Relaxed crystal structures

VF4 (P21/c), relaxed in r2SCAN+U+rVV10:
{"group": "P2_1/c", "cell": {"a": 5.422, "b": 4.931, "c": 5.333, "beta": 122.12}, "sites": [["V", "2a", 0, 0, 0], ["F", "4e", 0.1056, 0.3122, 0.254], ["F", "4e", 0.3503, 0.8747, 0.2148]]}

VOF2 (Ima2), relaxed in r2SCAN+U+rVV10:
{"group": "Ima2", "cell": {"a": 5.414, "b": 5.19, "c": 7.284}, "sites": [["V", "4b", 0.25, 0.2636, 0.0375], ["O", "4b", 0.25, 0.3446, 0.2508], ["F", "4a", 0, 0, 0.0504], ["F", "4a", 0, 0.5, 0.9493]]}

CuVF6 (P21/c), relaxed in r2SCAN+U+rVV10:
{"group": "P2_1/c", "cell": {"a": 7.536, "b": 4.783, "c": 5.241, "beta": 82.65}, "sites": [["V", "2a", 0, 0, 0], ["Cu", "2b", 0.5, 0, 0], ["F", "4e", 0.0751, 0.321, 0.1774], ["F", "4e", 0.2125, 0.8485, -0.0018], ["F", "4e", 0.4305, 0.192, 0.3106]]}

Na3Ag2V3F22 (P-1), relaxed in r2SCAN+U+rVV10:
{"group": "P-1", "cell": {"a": 5.626, "b": 5.197, "c": 14.406, "alpha": 80.59, "beta": 93.91, "gamma": 88.43}, "sites": [["Ag", "1a", 0, 0, 0], ["Ag", "1e", 0.5, 0.5, 0], ["V", "1b", 0, 0, 0.5], ["Na", "1h", 0.5, 0.5, 0.5], ["V", "2i", 0.3527, 0.5854, 0.242], ["Na", "2i", 0.8443, 0.0894, 0.2319], ["F", "2i", 0.1851, 0.308, 0.0094], ["F", "2i", 0.7497, 0.1343, 0.074], ["F", "2i", 0.1648, 0.2673, 0.5292], ["F", "2i", 0.2625, 0.8627, 0.4619], ["F", "2i", 0.0715, 0.827, 0.6164], ["F", "2i", 0.5184, 0.8473, 0.2758], ["F", "2i", 0.1894, 0.3219, 0.2097], ["F", "2i", 0.6186, 0.4543, 0.2025], ["F", "2i", 0.0861, 0.7291, 0.2736], ["F", "2i", 0.4193, 0.4028, 0.3564], ["F", "2i", 0.3031, 0.762, 0.1247]]}

Na3Cu2V3F22 (P-1), relaxed in r2SCAN+U+rVV10:
{"group": "P-1", "cell": {"a": 5.236, "b": 5.097, "c": 14.295, "alpha": 81.81, "beta": 96.24, "gamma": 87.88}, "sites": [["Cu", "1a", 0, 0, 0], ["Cu", "1e", 0.5, 0.5, 0], ["V", "1b", 0, 0, 0.5], ["Na", "1h", 0.5, 0.5, 0.5], ["V", "2i", 0.2863, 0.6215, 0.2434], ["Na", "2i", 0.7826, 0.1129, 0.2161], ["F", "2i", 0.2141, 0.2903, -0.0007], ["F", "2i", 0.7278, 0.1961, 0.0487], ["F", "2i", 0.1579, 0.2831, 0.5308], ["F", "2i", 0.2862, 0.8829, 0.4595], ["F", "2i", 0.0998, 0.8276, 0.6165], ["F", "2i", 0.4781, 0.8762, 0.2824], ["F", "2i", 0.1134, 0.3682, 0.1971], ["F", "2i", 0.5456, 0.5236, 0.1795], ["F", "2i", 0.0153, 0.7228, 0.2953], ["F", "2i", 0.4055, 0.4105, 0.3489], ["F", "2i", 0.1651, 0.8662, 0.1422]]}

K3Cu2V3F22 (P-1), relaxed in r2SCAN+U+rVV10:
{"group": "P-1", "cell": {"a": 5.276, "b": 5.239, "c": 14.781, "alpha": 85.24, "beta": 98.55, "gamma": 89.18}, "sites": [["Cu", "1a", 0, 0, 0], ["Cu", "1e", 0.5, 0.5, 0], ["V", "1b", 0, 0, 0.5], ["K", "1h", 0.5, 0.5, 0.5], ["V", "2i", 0.2584, 0.6054, 0.2274], ["K", "2i", 0.7342, 0.0942, 0.2135], ["F", "2i", 0.2261, 0.2736, -0.0022], ["F", "2i", 0.7313, 0.2116, 0.0298], ["F", "2i", 0.0927, 0.2904, 0.5472], ["F", "2i", 0.2788, 0.9984, 0.446], ["F", "2i", 0.1723, 0.8208, 0.599], ["F", "2i", 0.4746, 0.7569, 0.3097], ["F", "2i", 0.0535, 0.4464, 0.148], ["F", "2i", 0.5185, 0.565, 0.1613], ["F", "2i", 0.0017, 0.6664, 0.287], ["F", "2i", 0.343, 0.3094, 0.2923], ["F", "2i", 0.187, 0.9115, 0.1606]]}

Ag2CuV2F14 (P21), relaxed in r2SCAN+U+rVV10:
{"group": "P2_1", "cell": {"a": 5.051, "b": 5.293, "c": 17.929, "beta": 93.13}, "sites": [["Cu", "2a", 0.2587, 0, -0.0014], ["V", "2a", 0.6621, 0.1995, 0.1919], ["V", "2a", 0.2393, 0.7982, 0.3803], ["Ag", "2a", 0.2019, 0.679, 0.1449], ["Ag", "2a", 0.7197, 0.3021, 0.4123], ["F", "2a", -0.0357, 0.7885, 0.0157], ["F", "2a", 0.5402, 0.2084, 0.9674], ["F", "2a", 0.3965, 0.3783, 0.2263], ["F", "2a", 0.9328, 0.0475, 0.1505], ["F", "2a", 0.7813, 0.4869, 0.1478], ["F", "2a", 0.5385, 0.9059, 0.2201], ["F", "2a", 0.4463, 0.1638, 0.1076], ["F", "2a", 0.8459, 0.2517, 0.2763], ["F", "2a", 0.9513, 0.9313, 0.4195], ["F", "2a", 0.5331, 0.6501, 0.3516], ["F", "2a", 0.1437, 0.5015, 0.4198], ["F", "2a", 0.3458, 0.098, 0.3491], ["F", "2a", 0.4203, 0.8746, 0.4684], ["F", "2a", 0.0689, 0.7406, 0.2941]]}

K2AgV2F14 (P21), relaxed in r2SCAN+U+rVV10:
{"group": "P2_1", "cell": {"a": 5.299, "b": 5.509, "c": 18.652, "beta": 85.98}, "sites": [["Ag", "2a", 0.249, 0, -0.0008], ["V", "2a", 0.6782, 0.2091, 0.185], ["V", "2a", 0.1961, 0.8091, 0.3927], ["K", "2a", 0.2072, 0.6829, 0.1686], ["K", "2a", 0.7036, 0.3092, 0.3866], ["F", "2a", 0.0673, 0.6806, 0.032], ["F", "2a", 0.4489, 0.3078, 0.9663], ["F", "2a", 0.4814, 0.3671, 0.2503], ["F", "2a", 0.8914, 0.0701, 0.1199], ["F", "2a", 0.7511, 0.4981, 0.1426], ["F", "2a", 0.5929, 0.9249, 0.2223], ["F", "2a", 0.4162, 0.1912, 0.1287], ["F", "2a", 0.9309, 0.2451, 0.2416], ["F", "2a", 0.8894, 0.8879, 0.4294], ["F", "2a", 0.5035, 0.7321, 0.3557], ["F", "2a", 0.161, 0.5138, 0.4299], ["F", "2a", 0.2311, 0.1032, 0.3542], ["F", "2a", 0.3308, 0.917, 0.4719], ["F", "2a", 0.0618, 0.704, 0.3126]]}

Na2CuV2F14 (P-1), relaxed in r2SCAN+U+rVV10:
{"group": "P-1", "cell": {"a": 5.271, "b": 5.065, "c": 17.985, "alpha": 91.74, "beta": 85.06, "gamma": 88}, "sites": [["Cu", "1a", 0, 0, 0], ["Cu", "1e", 0.5, 0.5, 0], ["V", "2i", 0.7044, 0.2432, 0.3882], ["V", "2i", 0.1483, 0.7384, 0.1946], ["Na", "2i", 0.1976, 0.7613, 0.4053], ["Na", "2i", 0.6611, 0.2104, 0.1669], ["F", "2i", 0.216, 0.2891, 1.0035], ["F", "2i", 0.7029, 0.2222, 0.0383], ["F", "2i", 0.8432, 0.5388, 0.4187], ["F", "2i", 0.5568, 0.9484, 0.3631], ["F", "2i", 0.0112, 0.1084, 0.3558], ["F", "2i", 0.4017, 0.3796, 0.4247], ["F", "2i", 0.7526, 0.1051, 0.4771], ["F", "2i", 0.6713, 0.3691, 0.299], ["F", "2i", 0.3144, 0.0221, 0.2209], ["F", "2i", 0.0076, 0.4501, 0.1618], ["F", "2i", 0.4435, 0.6053, 0.1467], ["F", "2i", 0.8466, 0.8699, 0.231], ["F", "2i", 0.2005, 0.6009, 0.2808], ["F", "2i", 0.0839, 0.9141, 0.1115]]}

Na2CuV2F14 (C2), relaxed in r2SCAN+U+rVV10:
{"group": "C2", "cell": {"a": 7.454, "b": 7.164, "c": 17.935, "beta": 86.98}, "sites": [["Cu", "4c", 0.2503, 0.5, -0.0015], ["V", "4c", 0.2158, 0.3184, 0.386], ["V", "4c", 0.1963, 0.7562, 0.1958], ["Na", "4c", 0.2228, 0.8095, 0.4118], ["Na", "4c", 0.1892, 0.2718, 0.166], ["F", "2a", 0, 0.9668, 0], ["F", "2a", 0, 0.5288, 0], ["F", "4c", 0.2166, 0.2517, 0.039], ["F", "4c", 0.4302, 0.2443, 0.4155], ["F", "4c", -0.0029, 0.3871, 0.3636], ["F", "4c", 0.3032, 0.5381, 0.3567], ["F", "4c", 0.1224, 0.1042, 0.4203], ["F", "4c", 0.178, 0.4184, 0.4776], ["F", "4c", 0.2642, 0.2264, 0.2961], ["F", "4c", 0.4181, 0.7031, 0.2213], ["F", "4c", 0.9846, 0.8226, 0.1638], ["F", "4c", 0.282, 0.9644, 0.1496], ["F", "4c", 0.1059, 0.544, 0.2308], ["F", "4c", 0.1539, 0.8648, 0.2828], ["F", "4c", 0.2504, 0.6262, 0.1111]]}

Na2CuV2F14 (C2), relaxed in HSE06+D3:
{"group": "C2", "cell": {"a": 7.531, "b": 7.292, "c": 18.396, "beta": 87.62}, "sites": [["Cu", "4c", 0.2502, 0.5, -0.0003], ["V", "4c", 0.2277, 0.3033, 0.3865], ["V", "4c", 0.2065, 0.7493, 0.1958], ["Na", "4c", 0.2346, 0.799, 0.4085], ["Na", "4c", 0.2, 0.2629, 0.1641], ["F", "2a", 0, 0.9823, 0], ["F", "2a", 0, 0.5107, 0], ["F", "4c", 0.2313, 0.2505, 0.0388], ["F", "4c", 0.442, 0.2352, 0.4126], ["F", "4c", 0.0114, 0.3699, 0.3654], ["F", "4c", 0.3075, 0.5229, 0.3623], ["F", "4c", 0.1423, 0.089, 0.4155], ["F", "4c", 0.1883, 0.3858, 0.4772], ["F", "4c", 0.2721, 0.2225, 0.2984], ["F", "4c", 0.428, 0.6992, 0.2163], ["F", "4c", 0.9928, 0.811, 0.1693], ["F", "4c", 0.282, 0.9576, 0.1535], ["F", "4c", 0.128, 0.5375, 0.2284], ["F", "4c", 0.1715, 0.8496, 0.281], ["F", "4c", 0.2485, 0.6336, 0.111]]}

Na2CuV2F14 (P21), relaxed in r2SCAN+U+rVV10:
{"group": "P2_1", "cell": {"a": 5.076, "b": 5.269, "c": 17.832, "beta": 83.71}, "sites": [["Cu", "2a", 0.2535, 0, -0.0011], ["V", "2a", 0.8085, 0.2362, 0.1883], ["V", "2a", 0.277, 0.8201, 0.386], ["Na", "2a", 0.3389, 0.7268, 0.1659], ["Na", "2a", 0.7597, 0.3226, 0.4002], ["F", "2a", 0.956, 0.7878, 0.0163], ["F", "2a", 0.5424, 0.2207, 0.9629], ["F", "2a", 0.5205, 0.4011, 0.2268], ["F", "2a", 1.1012, 0.0786, 0.1443], ["F", "2a", 0.9587, 0.5272, 0.1553], ["F", "2a", 0.6686, 0.937, 0.2143], ["F", "2a", 0.654, 0.2208, 0.1028], ["F", "2a", 0.9415, 0.263, 0.2754], ["F", "2a", 0.9709, 0.9682, 0.4186], ["F", "2a", 0.5838, 0.6687, 0.3571], ["F", "2a", 0.1391, 0.5236, 0.4181], ["F", "2a", 0.4175, 0.1171, 0.3569], ["F", "2a", 0.3865, 0.8722, 0.4771], ["F", "2a", 0.1709, 0.7736, 0.2957]]}

Na2CuV2F14 (P21/c), relaxed in r2SCAN+U+rVV10:
{"group": "P2_1/n", "cell": {"a": 7.312, "b": 7.299, "c": 10.811, "beta": 94.07}, "sites": [["Cu", "2a", 0, 0, 0], ["V", "2b", 0.5, 0, 0], ["V", "2c", 0, 0.5, 0], ["Na", "4e", 0.2488, 0.264, 0.2453], ["F", "4e", 0.1038, 0.0103, 0.1576], ["F", "4e", 0.2662, 0.9589, 0.9419], ["F", "4e", 0.0796, 0.2735, 0.9659], ["F", "4e", 0.4299, 0.1871, 0.0901], ["F", "4e", 0.4702, 0.8493, 0.1257], ["F", "4e", 0.1763, 0.521, 0.1239], ["F", "4e", 0.854, 0.406, 0.1044]]}
